Relaxed structures from a DFT study of CH2OH adsorbed on Cu(111)

They can include metastable forms and reference structures, such as a clean host or a free molecule. Learned potentials proposed many of the starting structures, and made any amorphous part.

A slab (CCu64H3O), relaxed in rev-vdW-DF2 with the first 32 atoms held:
69
Lattice="10.2041 0 0 -5.102 8.837 0 0 0 22.5" pbc="T T F"
Cu 1.276 0.736 6
Cu 3.826 0.736 6
Cu 6.378 0.736 6
Cu 8.929 0.736 6
Cu 0 2.946 6
Cu 2.551 2.946 6
Cu 5.102 2.946 6
Cu 7.653 2.946 6
Cu -1.276 5.155 6
Cu 1.275 5.155 6
Cu 3.826 5.155 6
Cu 6.378 5.155 6
Cu -2.551 7.364 6
Cu 0 7.364 6
Cu 2.551 7.364 6
Cu 5.102 7.364 6
Cu 0 0 8.083
Cu 2.551 0 8.083
Cu 5.102 0 8.083
Cu 7.653 0 8.083
Cu -1.276 2.209 8.083
Cu 1.275 2.209 8.083
Cu 3.826 2.209 8.083
Cu 6.378 2.209 8.083
Cu -2.551 4.418 8.083
Cu 0 4.418 8.083
Cu 2.551 4.418 8.083
Cu 5.102 4.418 8.083
Cu -3.827 6.628 8.083
Cu -1.276 6.628 8.083
Cu 1.276 6.628 8.083
Cu 3.826 6.628 8.083
Cu 2.521 1.49 10.144
Cu 7.622 1.496 10.14
Cu -1.302 3.703 10.145
Cu 1.25 3.695 10.137
Cu 3.794 3.694 10.14
Cu 6.344 3.703 10.139
Cu -0.029 5.906 10.139
Cu 5.071 5.91 10.141
Cu -3.854 8.122 10.144
Cu -1.305 8.125 10.136
Cu -0.052 1.484 10.175
Cu 5.1 1.478 10.175
Cu -2.579 5.915 10.15
Cu 2.519 5.923 10.162
Cu 1.255 8.126 10.173
Cu 3.783 8.122 10.176
Cu 1.234 0.759 12.205
Cu 3.799 0.757 12.205
Cu -0.033 2.98 12.202
Cu 2.515 2.959 12.207
Cu 5.06 2.978 12.203
Cu 7.613 3.022 12.174
Cu -1.314 5.186 12.216
Cu 1.223 5.157 12.194
Cu 3.802 5.154 12.196
Cu 6.341 5.186 12.21
Cu -2.587 7.395 12.215
Cu -0.068 7.375 12.169
Cu 5.088 7.38 12.186
Cu 6.385 0.785 12.304
Cu 8.857 0.788 12.258
Cu 2.52 7.316 12.256
C 7.502 0.478 14.067
H 8.503 0.815 14.398
O 2.338 7.901 14.404
H 1.4 7.664 14.551
H 6.78 1.057 14.666

A slab (CCu64H3O), relaxed in rev-vdW-DF2 with the first 32 atoms held:
69
Lattice="10.2041 0 0 -5.102 8.837 0 0 0 22.5" pbc="T T F"
Cu 1.276 0.736 6
Cu 3.826 0.736 6
Cu 6.378 0.736 6
Cu 8.929 0.736 6
Cu 0 2.946 6
Cu 2.551 2.946 6
Cu 5.102 2.946 6
Cu 7.653 2.946 6
Cu -1.276 5.155 6
Cu 1.275 5.155 6
Cu 3.826 5.155 6
Cu 6.378 5.155 6
Cu -2.551 7.364 6
Cu 0 7.364 6
Cu 2.551 7.364 6
Cu 5.102 7.364 6
Cu 0 0 8.083
Cu 2.551 0 8.083
Cu 5.102 0 8.083
Cu 7.653 0 8.083
Cu -1.276 2.209 8.083
Cu 1.275 2.209 8.083
Cu 3.826 2.209 8.083
Cu 6.378 2.209 8.083
Cu -2.551 4.418 8.083
Cu 0 4.418 8.083
Cu 2.551 4.418 8.083
Cu 5.102 4.418 8.083
Cu -3.827 6.628 8.083
Cu -1.276 6.628 8.083
Cu 1.276 6.628 8.083
Cu 3.826 6.628 8.083
Cu 5.065 1.492 10.146
Cu 7.624 1.492 10.142
Cu -1.306 3.697 10.147
Cu 1.247 3.696 10.149
Cu 3.795 3.697 10.144
Cu 6.343 3.699 10.14
Cu -2.582 5.907 10.137
Cu -0.03 5.91 10.149
Cu 2.52 5.908 10.148
Cu -1.304 8.125 10.136
Cu 1.246 8.121 10.143
Cu -0.017 1.485 10.156
Cu 2.498 1.483 10.175
Cu 5.071 5.926 10.169
Cu -3.867 8.131 10.182
Cu 3.811 8.114 10.169
Cu 3.8 0.756 12.2
Cu 6.338 0.761 12.205
Cu 8.868 0.778 12.177
Cu -0.035 2.987 12.194
Cu 2.521 2.979 12.206
Cu 5.066 2.966 12.209
Cu 7.612 2.972 12.206
Cu -1.308 5.172 12.213
Cu 1.239 5.179 12.213
Cu 3.783 5.163 12.206
Cu 6.354 5.16 12.193
Cu -2.542 7.364 12.161
Cu -0.029 7.386 12.211
Cu 2.498 7.381 12.199
Cu 5.053 7.353 12.277
Cu 1.234 0.773 12.352
C 0.765 0.365 14.268
O 5.438 7.819 14.418
H -0.06 0.98 14.644
H -3.972 7.265 14.562
H 1.667 0.557 14.866

A slab (CCu64H3O), relaxed in rev-vdW-DF2 with the first 32 atoms held:
69
Lattice="10.2041 0 0 -5.102 8.837 0 0 0 22.5" pbc="T T F"
Cu 1.276 0.736 6
Cu 3.826 0.736 6
Cu 6.378 0.736 6
Cu 8.929 0.736 6
Cu 0 2.946 6
Cu 2.551 2.946 6
Cu 5.102 2.946 6
Cu 7.653 2.946 6
Cu -1.276 5.155 6
Cu 1.275 5.155 6
Cu 3.826 5.155 6
Cu 6.378 5.155 6
Cu -2.551 7.364 6
Cu 0 7.364 6
Cu 2.551 7.364 6
Cu 5.102 7.364 6
Cu 0 0 8.083
Cu 2.551 0 8.083
Cu 5.102 0 8.083
Cu 7.653 0 8.083
Cu -1.276 2.209 8.083
Cu 1.275 2.209 8.083
Cu 3.826 2.209 8.083
Cu 6.378 2.209 8.083
Cu -2.551 4.418 8.083
Cu 0 4.418 8.083
Cu 2.551 4.418 8.083
Cu 5.102 4.418 8.083
Cu -3.827 6.628 8.083
Cu -1.276 6.628 8.083
Cu 1.276 6.628 8.083
Cu 3.826 6.628 8.083
Cu -0.033 1.489 10.146
Cu 2.521 1.489 10.145
Cu 5.073 1.494 10.143
Cu 7.618 1.493 10.144
Cu -1.312 3.698 10.146
Cu 1.243 3.699 10.15
Cu 3.8 3.694 10.137
Cu -0.035 5.91 10.147
Cu 2.517 5.91 10.137
Cu -1.307 8.116 10.14
Cu 1.245 8.122 10.14
Cu 6.343 3.724 10.172
Cu -2.595 5.899 10.155
Cu 5.085 5.913 10.186
Cu -3.87 8.107 10.17
Cu 3.808 8.107 10.17
Cu 1.243 0.772 12.199
Cu 3.791 0.756 12.21
Cu 6.337 0.758 12.208
Cu 8.88 0.77 12.202
Cu -0.038 2.964 12.21
Cu 2.508 2.958 12.214
Cu 5.054 2.954 12.199
Cu 7.618 2.958 12.205
Cu 3.748 5.145 12.16
Cu -1.298 5.166 12.192
Cu 1.231 5.174 12.215
Cu -2.556 7.396 12.175
Cu -0.033 7.386 12.207
Cu 2.492 7.38 12.192
Cu 5.048 7.412 12.287
Cu 6.352 5.17 12.352
C 6.19 5.737 14.274
O 5.241 6.833 14.427
H 4.353 6.451 14.575
H -3.06 6.107 14.668
H 5.865 4.863 14.855

A slab (CCu64H3O), relaxed in rev-vdW-DF2 with the first 32 atoms held:
69
Lattice="10.2041 0 0 -5.102 8.837 0 0 0 22.5" pbc="T T F"
Cu 1.276 0.736 6
Cu 3.826 0.736 6
Cu 6.378 0.736 6
Cu 8.929 0.736 6
Cu 0 2.946 6
Cu 2.551 2.946 6
Cu 5.102 2.946 6
Cu 7.653 2.946 6
Cu -1.276 5.155 6
Cu 1.275 5.155 6
Cu 3.826 5.155 6
Cu 6.378 5.155 6
Cu -2.551 7.364 6
Cu 0 7.364 6
Cu 2.551 7.364 6
Cu 5.102 7.364 6
Cu 0 0 8.083
Cu 2.551 0 8.083
Cu 5.102 0 8.083
Cu 7.653 0 8.083
Cu -1.276 2.209 8.083
Cu 1.275 2.209 8.083
Cu 3.826 2.209 8.083
Cu 6.378 2.209 8.083
Cu -2.551 4.418 8.083
Cu 0 4.418 8.083
Cu 2.551 4.418 8.083
Cu 5.102 4.418 8.083
Cu -3.827 6.628 8.083
Cu -1.276 6.628 8.083
Cu 1.276 6.628 8.083
Cu 3.826 6.628 8.083
Cu -0.029 1.491 10.136
Cu 2.523 1.491 10.147
Cu 1.243 3.704 10.14
Cu 3.795 3.697 10.142
Cu -2.581 5.909 10.148
Cu -0.029 5.911 10.144
Cu 2.515 5.913 10.146
Cu 5.07 5.907 10.143
Cu -3.858 8.117 10.149
Cu -1.302 8.118 10.149
Cu 3.791 8.113 10.136
Cu 5.083 1.481 10.156
Cu 7.607 1.493 10.182
Cu -1.321 3.691 10.169
Cu 6.358 3.689 10.169
Cu 1.24 8.142 10.175
Cu 3.773 0.746 12.194
Cu 8.933 0.728 12.161
Cu 1.244 0.755 12.213
Cu -0.017 2.963 12.193
Cu 2.508 2.967 12.206
Cu 5.035 2.977 12.178
Cu -1.304 5.188 12.206
Cu 1.24 5.176 12.209
Cu 3.785 5.176 12.205
Cu 6.336 5.192 12.199
Cu -2.59 7.383 12.213
Cu -0.044 7.373 12.206
Cu 2.521 7.377 12.199
Cu 5.069 7.378 12.211
Cu 7.638 2.993 12.277
Cu 6.325 0.754 12.352
C 6.453 1.356 14.269
O 7.43 2.427 14.416
H 8.309 2.024 14.559
H 5.507 1.756 14.652
H 6.748 0.48 14.863

A slab (CCu64H3O), relaxed in rev-vdW-DF2 with the first 32 atoms held:
69
Lattice="10.2041 0 0 -5.102 8.837 0 0 0 22.5" pbc="T T F"
Cu 1.276 0.736 6
Cu 3.826 0.736 6
Cu 6.378 0.736 6
Cu 8.929 0.736 6
Cu 0 2.946 6
Cu 2.551 2.946 6
Cu 5.102 2.946 6
Cu 7.653 2.946 6
Cu -1.276 5.155 6
Cu 1.275 5.155 6
Cu 3.826 5.155 6
Cu 6.378 5.155 6
Cu -2.551 7.364 6
Cu 0 7.364 6
Cu 2.551 7.364 6
Cu 5.102 7.364 6
Cu 0 0 8.083
Cu 2.551 0 8.083
Cu 5.102 0 8.083
Cu 7.653 0 8.083
Cu -1.276 2.209 8.083
Cu 1.275 2.209 8.083
Cu 3.826 2.209 8.083
Cu 6.378 2.209 8.083
Cu -2.551 4.418 8.083
Cu 0 4.418 8.083
Cu 2.551 4.418 8.083
Cu 5.102 4.418 8.083
Cu -3.827 6.628 8.083
Cu -1.276 6.628 8.083
Cu 1.276 6.628 8.083
Cu 3.826 6.628 8.083
Cu 2.52 1.488 10.144
Cu 5.068 1.49 10.146
Cu 7.622 1.491 10.146
Cu 3.794 3.702 10.14
Cu 6.347 3.703 10.138
Cu 2.523 5.913 10.134
Cu 5.074 5.911 10.145
Cu -3.858 8.115 10.145
Cu -1.308 8.112 10.148
Cu 1.242 8.115 10.147
Cu 3.797 8.119 10.144
Cu -0.035 1.508 10.175
Cu -1.298 3.708 10.185
Cu 1.228 3.695 10.163
Cu -2.563 5.895 10.165
Cu -0.052 5.902 10.163
Cu 1.247 0.743 12.202
Cu 8.878 0.742 12.2
Cu 3.789 0.755 12.212
Cu 6.332 0.753 12.213
Cu 7.575 2.947 12.177
Cu 2.531 2.964 12.19
Cu 5.055 2.964 12.208
Cu 1.272 5.201 12.158
Cu 3.791 5.177 12.209
Cu 6.321 5.176 12.193
Cu -2.592 7.39 12.204
Cu -0.036 7.396 12.202
Cu 2.515 7.388 12.211
Cu 5.064 7.385 12.207
Cu -0.027 2.935 12.287
Cu -1.324 5.18 12.353
C -1.132 4.65 14.281
O -0.206 3.533 14.421
H 0.69 3.892 14.576
H -2.091 4.302 14.682
H -0.78 5.515 14.86
